Relaxed crystal structures

CaAg2ZrF8 (I-4), relaxed in r2SCAN:
{"group": "I-4", "cell": {"a": 5.785, "c": 10.054}, "sites": [["Ag", "2a", 0, 0, 0], ["Ag", "2c", 0, 0.5, 0.25], ["Ca", "2b", 0, 0, 0.5], ["Zr", "2d", 0, 0.5, 0.75], ["F", "8g", 0.1568, 0.3341, 0.9172], ["F", "8g", 0.1867, 0.212, 0.6791]]}

AgZrF6 (P-1), relaxed in r2SCAN:
{"group": "P-1", "cell": {"a": 5.917, "b": 6.141, "c": 5.758, "alpha": 53.63, "beta": 53.23, "gamma": 52.01}, "sites": [["Ag", "1a", 0, 0, 0], ["Zr", "1h", 0.5, 0.5, 0.5], ["F", "2i", 0.1253, 0.425, 0.7268], ["F", "2i", 0.7404, 0.1392, 0.3812], ["F", "2i", 0.3944, 0.7589, 0.1106]]}

CaAg2F8 (I422), relaxed in r2SCAN:
{"group": "I422", "cell": {"a": 5.499, "c": 10.57}, "sites": [["Ca", "2a", 0, 0, 0], ["Ag", "4d", 0, 0.5, 0.25], ["F", "16k", 0.1707, 0.3127, 0.1242]]}

AgF3 (C2/c), no spin, relaxed in r2SCAN:
{"group": "C2/c", "cell": {"a": 8.654, "b": 5.556, "c": 7.448, "beta": 139.6}, "sites": [["Ag", "4a", 0, 0, 0], ["F", "4e", 0, 0.1409, 0.25], ["F", "8f", 0.2991, 0.1543, 0.2244]]}

AgF3 (C2221), no spin, relaxed in r2SCAN:
{"group": "C222_1", "cell": {"a": 5.362, "b": 8.366, "c": 4.999}, "sites": [["Ag", "4b", 0, 0.162, 0.25], ["F", "4a", 0.1456, 0, 0], ["F", "8c", 0.8661, 0.323, 0.4811]]}

Ag2F5 (C2/m), relaxed in r2SCAN:
{"group": "C2/m", "cell": {"a": 7.428, "b": 8.313, "c": 4.046, "beta": 114.32}, "sites": [["Ag", "2a", 0, 0, 0], ["Ag", "2b", 0, 0.5, 0], ["F", "2c", 0, 0, 0.5], ["F", "4g", 0, 0.267, 0], ["F", "4i", 0.3137, 0, 0.2407]]}

Ag3F8 (C2/m), relaxed in r2SCAN:
{"group": "C2/m", "cell": {"a": 16.193, "b": 5.754, "c": 4.078, "beta": 104.39}, "sites": [["Ag", "2a", 0, 0, 0], ["Ag", "4i", 0.6576, 0, 0.9098], ["F", "4i", 0.6549, 0, 0.4077], ["F", "4e", 0.25, 0.25, 0], ["F", "8j", 0.0647, 0.2406, 0.8153]]}

Ag3F8 (P-1), relaxed in r2SCANh:
{"group": "P-1", "cell": {"a": 6.121, "b": 5.047, "c": 5.553, "alpha": 80.56, "beta": 66.38, "gamma": 83.04}, "sites": [["Ag", "1a", 0, 0, 0], ["Ag", "2i", 0.3673, 0.2483, 0.2944], ["F", "2i", 0.1298, 0.276, 0.1403], ["F", "2i", 0.6197, 0.2393, -0.0468], ["F", "2i", 0.107, 0.2561, 0.6386], ["F", "2i", 0.6051, 0.2356, 0.434]]}

Ag2F5 (C2/m), relaxed in r2SCANh:
{"group": "C2/m", "cell": {"a": 7.4, "b": 8.405, "c": 4.036, "beta": 113.32}, "sites": [["Ag", "2a", 0, 0, 0], ["Ag", "2b", 0, 0.5, 0], ["F", "2c", 0, 0, 0.5], ["F", "4g", 0, 0.2734, 0], ["F", "4i", 0.315, 0, 0.2376]]}
